Relaxed point defects in BC9O2F6 (P21/c)

Each is one defect in a periodic cell, named by the atoms that it adds and removes. Nearby atoms may have rearranged, and its site needn't be the most stable one. Unless it was free, the lattice is the bulk crystal's, which may come from another functional.

One interstitial S atom (B8C72F48O16S, charge +1, atomic moments summing to 0.7 μB), loosely relaxed in r2SCAN+rVV10:
145
Lattice="-5.5082 0 9.6876 -6.3616 0 -9.5873 0 -13.6601 0" pbc="T T T"
F -6.326 -4.883 -8.616
C -5.81 -7.905 -8.54
B -5.821 -11.898 -7.863
F -7.01 -12.609 -7.791
F -5.94 -10.615 -7.415
F -6.498 -2.8 -7.265
C -6.128 -7.621 -7.21
C -7.609 -2.202 -6.843
C -7.359 -8.127 -6.69
F -8.025 -5.254 -6.548
C -5.301 -6.778 -6.385
C -7.858 -2.307 -5.481
C -7.674 -7.92 -5.303
F -4.594 -0.704 -5.206
C -5.668 -6.535 -5.047
F -5.319 -10.505 -4.799
O -8.753 -8.454 -4.808
O -3.764 -5.183 -4.738
F -7.016 -2.972 -4.703
C -3.288 -11.653 -4.475
C -6.827 -7.134 -4.495
F -7.292 -12.897 -4.261
C -4.83 -5.737 -4.245
C -4.529 -11.231 -4.023
F -2.98 -2.249 -3.8
C -2.501 -12.462 -3.667
F -9.288 -1.886 -3.659
C -8.416 -12.52 -3.642
B -2.918 -8.456 -3.37
B -8.943 -8.536 -3.321
C -7.211 -6.861 -3.168
F -4.256 -8.452 -3.074
F -8.3 -9.669 -2.868
F -2.264 -9.587 -2.924
C -5.148 -5.534 -2.855
C -4.924 -11.535 -2.724
O -8.309 -7.354 -2.671
O -2.267 -7.272 -2.75
F -8.892 -4.358 -2.497
C -2.894 -12.814 -2.376
F -6.125 -11.105 -2.357
F -3.093 -4.431 -2.384
C -8.666 -12.795 -2.299
C -6.383 -6.029 -2.339
C -10.069 -4.814 -2.072
O -6.69 -0.432 -2.06
C -4.285 -4.854 -1.993
C -4.112 -12.273 -1.862
F -6.788 -2.75 -1.804
F -4.743 -1.702 -1.807
C -9.878 -12.284 -1.731
C -2.168 -0.111 -1.594
C -7.778 -13.628 -1.507
B -6.06 -1.64 -1.445
F -5.949 -8.86 -1.036
C -6.707 -5.75 -1.009
C -10.353 -4.61 -0.73
C -4.626 -4.603 -0.671
C -4.444 -12.492 -0.479
F -7.854 -6.156 -0.453
F -1.745 -6.082 -0.541
C -10.134 -12.474 -0.325
C -2.557 -0.383 -0.265
C -11.556 -5.057 -0.213
C -5.846 -5.041 -0.183
C -8.104 -0.286 -0.192
F -2.346 -9.771 -0.056
O -0.936 -2.075 -0.101
O -5.487 -11.904 0.025
F -8.328 -9.724 -0.023
F -9.474 -3.993 0.05
F -3.788 -3.935 0.113
O -6.128 -1.513 0.062
C -6.259 -8.63 0.234
C -0.315 -8.608 0.223
C -3.641 -13.343 0.313
O -11.02 -11.791 0.277
C -9.349 -13.486 0.389
F -4.216 -7.571 0.463
C -1.841 -1.341 0.475
F -10.163 -7.517 0.59
C -7.206 -1.023 0.601
C -7.47 -9.062 0.749
C -1.524 -9.067 0.719
S -10.529 -1.151 0.91
C -5.366 -7.938 1.04
F -6.193 -4.804 1.077
B -5.723 -11.855 1.512
C -4.019 -13.597 1.648
F -7.081 -11.905 1.714
C -9.579 -13.55 1.873
C -2.092 -1.486 1.89
F -5.145 -10.717 2.012
C -1.855 -8.826 2.043
C -7.457 -1.239 2.011
C -7.784 -8.808 2.076
O -5.069 -13.034 2.165
F -5.505 -2.555 2.309
C -5.663 -7.646 2.374
O -10.208 -12.544 2.49
F -3.029 -9.297 2.451
F -8.975 -9.235 2.487
C -3.228 -0.829 2.457
C -8.606 -0.684 2.637
O -3.706 -6.349 2.662
O -9.741 -6.24 2.792
C -6.644 -2.068 2.787
C -6.901 -8.119 2.915
F -3.585 -4.032 2.859
F -9.595 -3.912 3.016
C -4.8 -6.826 3.184
F -7.701 -5.185 3.237
B -3.007 -5.196 3.307
B -9.052 -5.095 3.467
C -3.501 -1.03 3.815
F -2.7 -11.613 3.877
C -8.93 -1.061 3.929
F -8.334 -11.292 4.029
C -6.949 -2.4 4.1
C -7.196 -7.881 4.304
F -4.601 -0.536 4.401
C -5.153 -6.54 4.515
C -2.646 -1.748 4.637
C -8.115 -1.908 4.666
O -8.277 -8.386 4.824
O -3.192 -5.263 4.793
F -6.126 -3.192 4.785
F -5.059 -10.769 4.929
C -6.326 -7.097 5.085
C -2.975 -11.832 5.157
C -4.287 -5.753 5.298
F -6.847 -12.859 5.493
C -4.177 -11.397 5.692
C -6.681 -6.799 6.414
F -3.927 -8.539 6.523
C -4.591 -5.502 6.68
C -4.438 -11.62 7.039
C -5.822 -5.981 7.223
F -5.622 -11.229 7.499
F -6.546 -3.064 7.491
O -6.667 -0.719 7.549
F -4.699 -1.843 7.981
B -6.069 -1.953 8.116
F -5.488 -8.837 8.647
C -6.108 -5.713 8.563

One interstitial N atom (B8C72F48NO16, charge -1), loosely relaxed in r2SCAN+rVV10:
145
Lattice="-5.5082 0 9.6876 -6.3616 0 -9.5873 0 -13.6601 0" pbc="T T T"
C -5.899 -7.823 -8.375
F -6.539 -4.687 -8.442
B -6.031 -11.956 -8.239
F -5.472 -10.784 -7.785
O -5.32 -13.102 -7.593
F -5.892 -2.368 -7.466
C -6.21 -7.484 -7.056
C -7.109 -2.031 -7.049
C -7.432 -7.975 -6.503
C -5.348 -6.665 -6.242
C -7.418 -2.345 -5.735
F -4.801 -0.681 -5.392
C -8.636 -1.943 -5.21
C -7.732 -7.745 -5.12
F -6.552 -3.012 -4.978
F -5.431 -10.71 -4.897
C -5.672 -6.433 -4.895
C -3.338 -11.76 -4.658
O -8.83 -8.244 -4.62
O -3.677 -5.214 -4.594
F -7.347 -12.957 -4.433
C -6.839 -7.013 -4.323
C -4.566 -11.378 -4.142
C -4.778 -5.704 -4.093
F -8.943 -2.228 -3.951
F -3.075 -2.031 -3.93
C -8.478 -12.546 -3.839
B -8.892 -8.484 -3.151
B -3.033 -8.591 -3.023
F -4.411 -8.422 -2.986
C -7.147 -6.822 -2.969
F -8.213 -9.669 -2.917
C -4.886 -11.699 -2.833
F -10.205 -8.543 -2.763
C -5.076 -5.488 -2.701
C -2.756 -12.835 -2.554
C -8.768 -12.828 -2.503
F -6.087 -11.311 -2.416
O -8.197 -7.382 -2.426
O -2.369 -7.406 -2.448
F -2.647 -9.73 -2.333
F -9.006 -4.409 -2.281
F -3.06 -4.267 -2.287
C -6.291 -6.008 -2.15
O -6.859 -0.545 -2.248
C -4.004 -12.403 -2.007
F -6.785 -2.87 -2.044
C -9.977 -12.305 -1.943
C -10.198 -4.841 -1.854
C -4.223 -4.759 -1.864
F -4.837 -1.67 -1.893
F -10.658 -1.645 -1.901
C -1.892 -0.016 -1.769
C -7.924 -0.019 -1.705
B -6.181 -1.711 -1.608
C -0.737 -5.694 -0.9
C -6.586 -5.739 -0.811
F -5.298 -9.158 -0.734
C -4.301 -12.672 -0.625
C -10.276 -12.544 -0.554
F -7.572 -10.359 -0.528
C -10.512 -4.552 -0.547
C -4.54 -4.513 -0.539
C -8.26 -0.275 -0.367
C -2.239 -0.33 -0.445
F -1.896 -6.049 -0.31
F -7.717 -6.16 -0.224
O -0.26 -1.59 -0.199
O -5.395 -12.193 -0.099
O -6.341 -1.626 -0.121
O -11.357 -12.029 -0.037
C -11.735 -4.968 -0.023
C -5.726 -5.004 -0.014
C -3.417 -13.45 0.141
C -9.412 -13.339 0.219
F -9.661 -3.866 0.225
F -3.716 -3.796 0.226
F -2.393 -9.825 0.254
C -1.353 -1.102 0.323
C -6.043 -8.895 0.351
C -0.385 -8.605 0.444
C -7.399 -1.072 0.404
C -7.268 -9.507 0.45
F -10.264 -7.444 0.728
F -4.308 -7.545 0.819
C -1.583 -9.06 0.973
N -8.228 -9.377 1.326
C -5.452 -8.047 1.307
F -6.044 -4.786 1.257
B -5.516 -12.109 1.393
C -3.756 -0.092 1.47
C -9.75 -13.603 1.557
F -1.012 -12.049 1.621
F -6.849 -12.12 1.718
C -1.645 -1.356 1.708
F -4.867 -10.972 1.822
C -7.677 -1.278 1.801
O -4.849 -13.287 2.012
F -5.604 -2.381 2.192
C -1.921 -8.729 2.273
C -2.884 -0.911 2.265
C -8.891 -0.771 2.362
C -8.096 -8.865 2.505
C -5.826 -7.719 2.61
C -6.786 -1.963 2.633
F -3.099 -9.177 2.704
O -3.912 -6.314 2.867
O -9.766 -6.177 2.921
F -9.286 -8.897 3.127
F -3.855 -3.994 3.145
C -7.041 -8.28 3.248
F -1.897 -5.166 3.173
F -9.524 -3.887 3.209
F -7.668 -5.219 3.328
C -4.991 -6.853 3.392
B -3.233 -5.172 3.533
B -9.004 -5.103 3.613
C -3.166 -1.226 3.597
F -2.683 -11.607 3.678
C -9.164 -1.053 3.703
F -8.529 -11.476 3.769
C -7.075 -2.212 3.965
F -4.307 -0.86 4.197
C -8.275 -1.763 4.494
C -7.232 -8.098 4.633
F -5.001 -10.615 4.728
F -6.225 -2.888 4.727
C -5.293 -6.597 4.754
C -2.989 -11.821 4.953
O -3.318 -5.298 5
F -6.799 -12.815 5.232
O -8.171 -8.773 5.247
C -6.419 -7.209 5.373
C -4.17 -11.327 5.485
C -4.421 -5.805 5.522
C -7.959 -12.476 5.817
C -6.773 -6.914 6.692
C -4.472 -11.571 6.816
C -4.712 -5.563 6.898
F -5.637 -11.087 7.244
O -6.304 -0.481 7.38
C -5.942 -6.048 7.462
F -6.278 -2.805 7.565
B -5.632 -1.669 7.995
F -5.547 -8.933 8.892

One interstitial N atom (B8C72F48NO16, charge +1), loosely relaxed in r2SCAN+rVV10:
145
Lattice="-5.5082 0 9.6876 -6.3616 0 -9.5873 0 -13.6601 0" pbc="T T T"
C -5.867 -7.955 -8.476
F -6.285 -4.66 -8.493
B -6.046 -11.988 -8.154
F -5.41 -10.831 -7.741
O -5.373 -13.151 -7.507
F -6.058 -2.414 -7.271
C -6.183 -7.578 -7.17
C -7.262 -2.006 -6.879
C -7.408 -8.05 -6.607
C -5.33 -6.721 -6.384
C -7.596 -2.276 -5.56
F -4.865 -0.73 -5.303
C -7.717 -7.776 -5.233
C -8.81 -1.832 -5.061
C -5.664 -6.444 -5.05
F -5.369 -10.682 -4.876
O -3.678 -5.199 -4.786
F -6.759 -2.958 -4.782
O -8.821 -8.251 -4.723
C -3.318 -11.812 -4.601
C -6.83 -7.008 -4.462
F -7.35 -12.922 -4.319
C -4.774 -5.682 -4.274
C -4.541 -11.385 -4.108
F -9.141 -2.075 -3.799
F -3.14 -2.064 -3.827
C -8.492 -12.539 -3.734
B -8.921 -8.409 -3.241
C -7.153 -6.757 -3.119
B -2.918 -8.575 -3.015
F -4.247 -8.233 -2.984
F -8.283 -9.577 -2.891
C -5.061 -5.449 -2.88
C -4.885 -11.678 -2.797
O -8.223 -7.268 -2.57
C -2.794 -12.873 -2.475
F -2.972 -4.371 -2.467
C -8.797 -12.848 -2.405
F -6.076 -11.237 -2.399
O -2.116 -7.432 -2.426
F -8.895 -4.328 -2.44
F -2.619 -9.708 -2.321
C -6.281 -5.939 -2.317
O -6.858 -0.522 -2.13
C -10.059 -4.753 -1.977
C -4.166 -4.776 -2.044
C -10.03 -12.365 -1.861
C -4.032 -12.39 -1.948
F -6.79 -2.847 -1.931
F -4.838 -1.66 -1.768
F -10.739 -1.73 -1.703
C -1.955 -0.06 -1.663
C -7.947 -0.033 -1.602
B -6.182 -1.689 -1.492
C -6.547 -5.675 -0.973
F -5.475 -8.954 -0.898
C -4.456 -4.525 -0.708
C -4.342 -12.618 -0.558
C -10.325 -4.472 -0.637
C -10.334 -12.608 -0.472
F -7.601 -10.359 -0.541
F -7.672 -6.089 -0.365
F -1.663 -6.016 -0.323
C -8.305 -0.317 -0.275
C -2.32 -0.33 -0.334
C -5.653 -4.976 -0.175
O -5.417 -12.079 -0.052
C -11.509 -4.912 -0.072
O -11.412 -12.086 0.044
O -6.355 -1.615 -0.004
O -0.379 -1.638 -0.037
F -3.59 -3.869 0.055
F -9.453 -3.783 0.081
C -3.487 -13.405 0.229
F -2.375 -9.969 0.201
C -9.468 -13.397 0.305
C -6.094 -8.824 0.262
C -7.288 -9.537 0.432
C -0.355 -8.75 0.355
C -7.436 -1.097 0.507
C -1.459 -1.105 0.462
F -10.228 -7.592 0.617
F -4.341 -7.518 0.722
C -1.555 -9.192 0.893
F -5.943 -4.778 1.106
C -5.468 -8.024 1.212
B -5.628 -12.036 1.429
N -8.153 -9.471 1.386
C -9.809 -0.002 1.643
C -3.846 -0.002 1.562
F -6.98 -12.12 1.667
F -1.021 -11.999 1.739
F -5.114 -10.835 1.901
C -7.729 -1.321 1.9
C -1.768 -1.319 1.854
O -4.927 -13.156 2.089
C -1.897 -8.819 2.183
F -5.655 -2.42 2.312
C -3.003 -0.831 2.382
C -8.035 -8.902 2.534
C -8.953 -0.832 2.453
F -3.092 -9.229 2.606
C -5.797 -7.742 2.569
C -6.845 -2.005 2.738
O -3.875 -6.324 2.762
O -9.751 -6.249 2.761
F -9.437 -3.952 2.939
F -3.753 -3.995 2.922
F -1.829 -5.227 3.042
F -9.199 -8.9 3.168
C -6.951 -8.272 3.227
F -7.634 -5.356 3.178
C -4.925 -6.846 3.327
B -3.159 -5.149 3.344
B -8.976 -5.153 3.416
C -3.316 -1.118 3.713
F -2.692 -11.566 3.791
F -8.477 -11.53 3.832
C -9.235 -1.114 3.792
C -7.142 -2.265 4.067
F -4.462 -0.727 4.283
C -7.126 -8.074 4.643
C -8.346 -1.82 4.59
C -5.228 -6.55 4.668
F -5.05 -10.667 4.811
F -6.288 -2.942 4.831
O -3.302 -5.196 4.857
C -3.007 -11.817 5.057
F -6.821 -12.935 5.325
O -8.035 -8.763 5.254
C -6.31 -7.165 5.32
C -4.337 -5.717 5.417
C -4.21 -11.369 5.575
C -7.972 -12.55 5.892
F -3.889 -8.391 6.693
C -6.616 -6.879 6.681
C -4.589 -5.477 6.814
C -4.533 -11.647 6.893
F -5.726 -11.214 7.303
C -5.782 -5.977 7.421
O -6.378 -0.565 7.506
F -6.348 -2.888 7.739
B -5.722 -1.731 8.162
C -6.047 -5.647 8.749
F -5.511 -9.082 8.808

One interstitial N atom (B8C72F48NO16, atomic moments summing to 0.6 μB), relaxed in r2SCAN+rVV10:
145
Lattice="-5.5082 0 9.6876 -6.3616 0 -9.5873 0 -13.6601 0" pbc="T T T"
C -5.901 -7.844 -8.373
F -6.529 -4.679 -8.437
B -6.022 -11.953 -8.242
F -5.456 -10.779 -7.794
O -5.312 -13.098 -7.594
F -5.886 -2.364 -7.464
C -6.213 -7.5 -7.056
C -7.102 -2.024 -7.045
C -7.435 -7.992 -6.505
C -5.358 -6.67 -6.245
C -7.416 -2.336 -5.731
F -4.798 -0.682 -5.393
C -8.633 -1.935 -5.204
C -7.736 -7.753 -5.123
F -6.552 -3.008 -4.977
F -5.43 -10.71 -4.902
C -5.686 -6.428 -4.901
C -3.339 -11.766 -4.663
O -8.833 -8.25 -4.621
O -3.69 -5.214 -4.599
F -7.348 -12.958 -4.436
C -6.851 -7.01 -4.327
C -4.568 -11.385 -4.149
C -4.794 -5.694 -4.101
F -8.945 -2.223 -3.947
F -3.073 -2.035 -3.932
C -8.478 -12.547 -3.842
B -8.91 -8.473 -3.148
B -3.028 -8.592 -3.015
F -4.393 -8.382 -2.969
C -7.162 -6.808 -2.975
F -8.24 -9.651 -2.882
C -4.891 -11.707 -2.84
F -10.229 -8.51 -2.776
C -5.089 -5.473 -2.707
C -2.758 -12.843 -2.562
C -8.769 -12.831 -2.507
F -6.09 -11.314 -2.422
O -8.215 -7.36 -2.434
O -2.326 -7.414 -2.43
F -2.646 -9.727 -2.332
F -9.007 -4.393 -2.279
F -3.063 -4.269 -2.294
O -6.863 -0.551 -2.251
C -6.304 -5.992 -2.157
C -4.007 -12.411 -2.017
F -6.785 -2.875 -2.04
C -9.98 -12.31 -1.95
C -10.193 -4.823 -1.852
C -4.23 -4.75 -1.872
F -10.662 -1.656 -1.896
F -4.839 -1.674 -1.893
C -1.896 -0.026 -1.773
C -7.926 -0.024 -1.709
B -6.182 -1.714 -1.609
C -0.733 -5.679 -0.89
C -6.595 -5.73 -0.816
F -5.319 -9.14 -0.742
C -4.3 -12.676 -0.632
C -10.274 -12.548 -0.558
F -7.557 -10.382 -0.52
C -10.505 -4.53 -0.536
C -4.545 -4.504 -0.543
C -8.26 -0.278 -0.37
C -2.24 -0.333 -0.447
F -1.884 -6.039 -0.3
F -7.718 -6.165 -0.223
O -0.268 -1.596 -0.197
O -5.39 -12.192 -0.105
O -6.343 -1.626 -0.12
O -11.351 -12.029 -0.042
C -5.73 -4.997 -0.018
C -11.722 -4.949 -0.013
C -3.416 -13.449 0.139
C -9.411 -13.341 0.217
F -9.652 -3.843 0.222
F -3.715 -3.797 0.22
F -2.403 -9.837 0.254
C -1.355 -1.101 0.326
C -6.038 -8.902 0.355
C -0.389 -8.626 0.444
C -7.399 -1.072 0.404
C -7.262 -9.544 0.459
F -10.267 -7.463 0.728
F -4.31 -7.553 0.827
C -1.587 -9.08 0.974
C -5.45 -8.057 1.305
F -6.043 -4.792 1.257
B -5.516 -12.106 1.385
N -8.199 -9.423 1.35
C -3.751 -0.082 1.471
C -9.745 -13.602 1.556
F -1.002 -12.039 1.62
F -6.851 -12.118 1.707
C -1.641 -1.349 1.715
F -4.888 -10.95 1.805
C -7.673 -1.277 1.803
O -4.838 -13.266 2.013
F -5.598 -2.377 2.191
C -1.925 -8.747 2.274
C -2.881 -0.902 2.269
C -8.887 -0.772 2.363
C -8.096 -8.878 2.519
C -5.824 -7.738 2.622
C -6.78 -1.96 2.632
F -3.108 -9.183 2.704
O -3.916 -6.321 2.873
O -9.779 -6.182 2.914
F -9.28 -8.891 3.133
F -3.853 -4.001 3.13
C -7.03 -8.281 3.245
F -1.897 -5.183 3.182
F -9.505 -3.894 3.19
F -7.669 -5.258 3.334
C -4.984 -6.858 3.405
B -3.23 -5.167 3.519
B -9.007 -5.11 3.605
C -3.163 -1.218 3.6
F -2.682 -11.606 3.675
C -9.163 -1.055 3.703
F -8.525 -11.473 3.766
C -7.071 -2.211 3.964
F -4.304 -0.852 4.198
C -8.272 -1.765 4.493
C -7.226 -8.09 4.645
F -5 -10.613 4.728
F -6.221 -2.891 4.723
C -5.298 -6.594 4.757
C -2.988 -11.82 4.949
O -3.341 -5.281 5.003
F -6.799 -12.821 5.228
O -8.168 -8.758 5.246
C -6.412 -7.207 5.377
C -4.168 -11.329 5.482
C -4.423 -5.791 5.527
C -7.959 -12.483 5.81
C -6.76 -6.908 6.708
C -4.476 -11.575 6.812
C -4.707 -5.546 6.912
F -5.642 -11.093 7.24
O -6.313 -0.498 7.376
C -5.932 -6.028 7.478
F -6.273 -2.824 7.571
B -5.637 -1.678 7.997
F -5.552 -8.946 8.891

One interstitial Co atom (B8C72CoF48O16, charge +3), loosely relaxed in r2SCAN+rVV10:
145
Lattice="-5.5082 0 9.6876 -6.3616 0 -9.5873 0 -13.6601 0" pbc="T T T"
F -6.588 -4.707 -8.568
C -5.787 -7.971 -8.515
B -6.107 -11.916 -8.032
F -5.451 -10.806 -7.595
O -5.476 -13.142 -7.434
F -6.001 -2.483 -7.342
C -6.095 -7.681 -7.182
C -7.194 -2.066 -6.902
C -7.323 -8.181 -6.646
C -5.259 -6.839 -6.372
F -8.032 -5.202 -6.4
C -7.496 -2.355 -5.584
C -7.631 -7.949 -5.26
F -4.977 -0.774 -5.25
C -8.695 -1.892 -5.061
C -5.63 -6.551 -5.033
F -5.504 -10.763 -4.799
O -3.726 -5.187 -4.76
F -6.653 -3.051 -4.832
O -8.695 -8.481 -4.744
C -3.428 -11.855 -4.58
C -6.78 -7.134 -4.469
F -7.436 -12.91 -4.261
C -4.782 -5.732 -4.245
C -4.631 -11.414 -4.047
C -2.522 -12.543 -3.784
F -9.003 -2.127 -3.792
F -3.238 -2.075 -3.758
C -8.559 -12.5 -3.681
B -2.948 -8.544 -3.336
B -8.88 -8.55 -3.249
F -4.299 -8.436 -3.141
C -7.146 -6.851 -3.127
C -5.084 -5.509 -2.856
F -8.267 -9.694 -2.798
F -2.408 -9.708 -2.848
C -4.915 -11.658 -2.704
O -2.252 -7.391 -2.682
O -8.217 -7.367 -2.61
C -2.797 -12.822 -2.438
F -3.013 -4.406 -2.424
C -8.857 -12.778 -2.346
F -6.101 -11.239 -2.277
C -6.313 -6 -2.319
F -8.99 -4.286 -2.332
O -6.985 -0.52 -2.076
C -4.202 -4.827 -2.011
F -6.791 -2.835 -1.951
C -4.019 -12.335 -1.876
C -10.161 -4.772 -1.943
C -10.077 -12.259 -1.796
F -10.772 -1.754 -1.784
C -1.945 -13.653 -1.645
F -4.914 -1.538 -1.645
C -8.039 -0.004 -1.564
B -6.251 -1.69 -1.443
F -5.823 -8.898 -0.964
C -0.686 -5.76 -1.031
C -6.618 -5.705 -0.986
C -4.513 -4.579 -0.675
C -10.561 -4.478 -0.65
C -4.295 -12.576 -0.481
F -1.822 -6.182 -0.475
C -10.385 -12.463 -0.406
F -7.774 -6.065 -0.422
C -2.256 -0.277 -0.292
C -5.727 -5.01 -0.169
C -8.419 -0.322 -0.206
C -11.737 -4.979 -0.126
O -0.298 -1.602 -0.088
O -5.367 -12.061 0.034
F -8.202 -9.802 0.029
F -2.346 -9.827 0.004
O -11.439 -11.96 0.122
F -3.656 -3.924 0.095
F -9.813 -3.612 0.096
O -6.51 -1.678 0.05
Co -10.14 -1.453 0.156
C -3.427 -13.374 0.291
C -6.155 -8.668 0.297
C -0.303 -8.687 0.262
C -9.524 -13.295 0.395
C -1.4 -1.064 0.49
F -10.155 -7.58 0.6
F -4.142 -7.554 0.556
C -7.534 -1.122 0.588
C -7.362 -9.122 0.8
C -1.507 -9.145 0.77
C -5.282 -7.955 1.119
F -6.05 -4.775 1.095
B -5.62 -12.067 1.518
C -3.78 -0.006 1.619
C -9.896 -13.64 1.737
F -6.974 -12.273 1.694
F -1.084 -11.937 1.794
C -1.694 -1.336 1.857
F -5.188 -10.878 2.045
C -7.807 -1.333 1.986
C -7.691 -8.874 2.131
C -1.828 -8.886 2.1
O -4.867 -13.19 2.152
F -5.739 -2.444 2.385
C -2.926 -0.851 2.412
F -8.876 -9.307 2.535
F -3.014 -9.315 2.509
C -5.593 -7.68 2.454
C -9.047 -0.848 2.53
O -9.683 -6.341 2.806
O -3.688 -6.322 2.775
C -6.918 -2.022 2.81
F -9.482 -4.021 2.911
C -6.82 -8.184 2.982
F -3.617 -4.001 2.991
C -4.761 -6.843 3.279
F -7.623 -5.31 3.261
B -8.976 -5.188 3.445
B -3.016 -5.153 3.434
C -3.219 -1.168 3.738
F -8.65 -11.637 3.83
F -2.767 -11.579 3.829
C -9.346 -1.158 3.863
C -7.227 -2.278 4.146
F -4.355 -0.787 4.334
C -7.136 -7.971 4.367
C -5.128 -6.585 4.626
C -8.444 -1.852 4.662
F -5.124 -10.644 4.857
O -8.206 -8.499 4.864
O -3.214 -5.242 4.93
F -6.369 -2.928 4.911
C -3.081 -11.786 5.093
C -6.284 -7.173 5.176
F -6.893 -12.926 5.314
C -4.285 -5.778 5.426
C -4.277 -11.32 5.609
C -6.669 -6.901 6.506
F -3.864 -8.516 6.595
C -4.62 -5.542 6.81
C -4.588 -11.568 6.949
C -5.846 -6.056 7.334
F -5.768 -11.147 7.365
O -6.383 -0.516 7.485
F -6.438 -2.844 7.687
B -5.818 -1.712 8.076
F -5.487 -8.912 8.684

One interstitial Co atom (B8C72CoF48O16, charge +1, atomic moments summing to 2 μB), relaxed in r2SCAN+rVV10:
145
Lattice="-5.5082 0 9.6876 -6.3616 0 -9.5873 0 -13.6601 0" pbc="T T T"
F -6.377 -4.777 -8.504
C -5.972 -8.084 -8.391
B -5.982 -12.022 -8.183
F -7.317 -12.073 -7.876
F -5.384 -10.855 -7.769
O -5.272 -13.177 -7.557
F -6.01 -2.416 -7.337
C -6.248 -7.786 -7.052
C -7.198 -1.988 -6.903
C -7.483 -8.229 -6.484
F -8.054 -5.249 -6.434
C -5.392 -6.963 -6.263
C -7.504 -2.269 -5.581
F -4.686 -0.744 -5.356
C -7.759 -7.974 -5.091
C -8.701 -1.817 -5.047
C -5.699 -6.659 -4.927
F -5.452 -10.65 -4.807
F -6.656 -2.976 -4.838
O -3.742 -5.351 -4.749
C -3.42 -11.816 -4.576
O -8.843 -8.452 -4.558
F -7.327 -12.806 -4.401
C -6.865 -7.202 -4.324
C -4.825 -5.856 -4.186
C -4.61 -11.345 -4.046
F -2.953 -2.15 -3.962
C -8.474 -12.458 -3.807
C -2.541 -12.536 -3.782
F -9.016 -2.086 -3.785
B -2.921 -8.512 -3.216
B -8.978 -8.52 -3.056
F -4.268 -8.448 -2.954
C -7.197 -6.879 -3
C -5.096 -5.554 -2.809
C -4.917 -11.601 -2.717
F -2.333 -9.661 -2.744
F -8.355 -9.667 -2.627
O -2.243 -7.333 -2.593
C -8.765 -12.798 -2.486
F -3.028 -4.401 -2.476
C -2.825 -12.82 -2.446
O -8.282 -7.339 -2.446
F -8.904 -4.343 -2.373
F -6.098 -11.156 -2.292
O -6.831 -0.481 -2.262
C -6.325 -6.015 -2.238
F -6.737 -2.81 -2.05
C -10.087 -4.781 -1.953
C -4.208 -4.809 -2.021
F -4.79 -1.598 -1.96
C -9.997 -12.34 -1.92
C -4.042 -12.313 -1.889
C -7.903 -13.649 -1.711
F -10.759 -1.662 -1.743
B -6.122 -1.643 -1.642
C -1.978 -0.008 -1.647
F -5.996 -8.873 -0.902
C -6.609 -5.644 -0.921
C -4.51 -4.468 -0.71
C -10.395 -4.539 -0.624
C -10.278 -12.602 -0.531
C -4.331 -12.548 -0.496
F -1.75 -6.081 -0.405
C -8.227 -0.284 -0.374
F -7.748 -5.986 -0.295
C -2.31 -0.273 -0.309
C -5.718 -4.888 -0.184
C -11.59 -4.992 -0.093
O -6.252 -1.562 -0.148
O -0.382 -1.606 -0.063
O -11.35 -12.105 0.006
O -5.405 -12.026 0.023
F -3.668 -3.75 0.018
F -9.53 -3.853 0.147
C -9.388 -13.388 0.234
F -8.332 -9.799 0.155
F -2.608 -9.838 0.195
C -3.462 -13.337 0.279
C -0.519 -8.776 0.41
C -6.295 -8.638 0.369
C -7.338 -1.059 0.376
C -1.442 -1.06 0.465
F -4.284 -7.507 0.557
F -10.339 -7.722 0.702
C -1.731 -9.183 0.944
C -7.485 -9.107 0.905
F -6.032 -4.565 1.097
C -5.411 -7.915 1.158
B -5.618 -11.981 1.506
C -3.78 -13.583 1.624
C -9.705 0 1.572
F -6.962 -12.165 1.751
C -7.616 -1.325 1.763
C -1.713 -1.273 1.863
F -5.167 -10.77 1.976
O -4.845 -13.07 2.171
C -7.779 -8.853 2.237
Co -7.738 -3.558 2.173
F -5.363 -2.143 2.208
C -2.027 -8.886 2.271
C -8.824 -0.829 2.362
C -2.922 -0.762 2.427
C -5.683 -7.642 2.501
C -6.649 -2.019 2.569
F -8.959 -9.28 2.673
F -3.242 -9.217 2.69
O -3.743 -6.314 2.773
O -9.822 -6.459 2.865
F -3.605 -3.996 2.943
F -9.601 -4.133 2.961
C -6.893 -8.156 3.065
F -7.762 -5.401 3.106
C -4.825 -6.81 3.308
B -3.037 -5.162 3.414
B -9.133 -5.373 3.502
F -2.703 -11.483 3.739
C -9.077 -1.129 3.707
F -8.63 -11.609 3.834
C -3.209 -1.071 3.759
C -6.986 -2.355 3.907
F -4.345 -0.681 4.357
C -7.178 -7.929 4.46
C -8.183 -1.881 4.462
C -5.166 -6.533 4.643
F -6.082 -2.942 4.695
F -5.081 -10.629 4.805
O -3.228 -5.216 4.9
C -3.012 -11.741 5.004
O -8.247 -8.46 4.981
C -6.324 -7.119 5.229
F -6.923 -12.955 5.305
C -4.306 -5.734 5.416
C -4.219 -11.323 5.539
C -6.674 -6.834 6.559
F -3.949 -8.467 6.837
C -4.603 -5.488 6.806
C -4.523 -11.624 6.861
F -5.708 -11.212 7.299
C -5.826 -5.983 7.359
O -6.416 -0.523 7.499
F -6.355 -2.849 7.7
B -5.741 -1.691 8.135
C -6.119 -5.694 8.693
F -5.734 -9.032 8.832
